Relaxed crystal structures

Ho2S3 (Pnma), relaxed in PBE:
{"group": "Pnma", "cell": {"a": 10.6, "b": 3.852, "c": 10.451}, "sites": [["Ho", "4c", 0.9898, 0.25, 0.3131], ["Ho", "4c", 0.308, 0.25, 0.5037], ["S", "4c", 0.0458, 0.25, 0.8733], ["S", "4c", 0.8809, 0.25, 0.5555], ["S", "4c", 0.2273, 0.25, 0.1952]]}

HoAsS (Pnma), relaxed in PBE:
{"group": "Pnma", "cell": {"a": 16.928, "b": 3.813, "c": 3.837}, "sites": [["Ho", "4c", 0.1459, 0.25, 0.7374], ["S", "4c", 0.3129, 0.25, 0.7393], ["As", "4c", 0.0012, 0.25, 0.2215]]}

LiHoS2 (R-3m), relaxed in PBE:
{"group": "R-3m", "cell": {"a": 3.893, "c": 18.523}, "sites": [["Ho", "3a", 0, 0, 0], ["Li", "3b", 0, 0, 0.5], ["S", "6c", 0, 0, 0.2502]]}

HoZrS2 (R-3m), relaxed in PBE:
{"group": "R-3m", "cell": {"a": 3.795, "c": 18.466}, "sites": [["Ho", "3a", 0, 0, 0], ["Zr", "3b", 0, 0, 0.5], ["S", "6c", 0, 0, 0.2469]]}

HoZrS2 (P63/mmc), relaxed in PBE:
{"group": "P6_3/mmc", "cell": {"a": 3.552, "c": 14.192}, "sites": [["Ho", "2a", 0, 0, 0], ["Zr", "2b", 0, 0, 0.25], ["S", "4f", "1/3", "2/3", 0.1316]]}

HoNbBS (P63mc), relaxed in PBE:
{"group": "P6_3mc", "cell": {"a": 3.501, "c": 12.565}, "sites": [["B", "2a", 0, 0, 0], ["Nb", "2b", "1/3", "2/3", 0.0882], ["S", "2b", "1/3", "2/3", 0.7216], ["Ho", "2b", "1/3", "2/3", 0.3763]]}

HoCoBS (P4/nmm), relaxed in PBE:
{"group": "P4/nmm", "origin": 2, "cell": {"a": 3.624, "c": 8.861}, "sites": [["Co", "2a", 0.75, 0.25, 0], ["B", "2c", 0.25, 0.25, 0.0978], ["S", "2c", 0.25, 0.25, 0.3753], ["Ho", "2c", 0.25, 0.25, 0.7301]]}

HoFeBS (P4/nmm), no spin, relaxed in PBE:
{"group": "P4/nmm", "origin": 2, "cell": {"a": 3.67, "c": 8.802}, "sites": [["Fe", "2a", 0.75, 0.25, 0], ["B", "2c", 0.25, 0.25, 0.0862], ["S", "2c", 0.25, 0.25, 0.3747], ["Ho", "2c", 0.25, 0.25, 0.7248]]}

Ho3S4 (I-43d), relaxed in PBE:
{"group": "I-43d", "cell": {"a": 8.264}, "sites": [["Ho", "12a", 0.375, 0, 0.25], ["S", "16c", 0.071, 0.071, 0.071]]}

CaHo2S4 (I-42d), no spin, relaxed in PBE:
{"group": "I-42d", "cell": {"a": 8.351, "c": 8.369}, "sites": [["Ca", "4a", 0, 0, 0], ["Ho", "8d", 0.3742, 0.25, 0.125], ["S", "16e", 0.0717, 0.3217, 0.9391]]}

HoScS2 (R-3m), relaxed in PBE:
{"group": "R-3m", "cell": {"a": 3.788, "c": 18.558}, "sites": [["Ho", "3a", 0, 0, 0], ["Sc", "3b", 0, 0, 0.5], ["S", "6c", 0, 0, 0.2453]]}

HoMoBS (P63mc), relaxed in PBE:
{"group": "P6_3mc", "cell": {"a": 3.445, "c": 12.336}, "sites": [["B", "2a", 0, 0, 0], ["Mo", "2b", "1/3", "2/3", 0.0821], ["S", "2b", "1/3", "2/3", 0.7157], ["Ho", "2b", "1/3", "2/3", 0.3732]]}

HoS2 (P21/c), relaxed in PBE:
{"group": "P2_1/c", "cell": {"a": 7.878, "b": 3.883, "c": 7.812, "beta": 89.84}, "sites": [["Ho", "4e", 0.275, 0.2135, 0.3714], ["S", "4e", 0.6308, 0.2392, 0.3743], ["S", "4e", -0.0032, 0.1653, 0.1125]]}

HoLuS2 (R-3m), relaxed in PBE:
{"group": "R-3m", "cell": {"a": 3.839, "c": 18.893}, "sites": [["Ho", "3a", 0, 0, 0], ["Lu", "3b", 0, 0, 0.5], ["S", "6c", 0, 0, 0.2477]]}
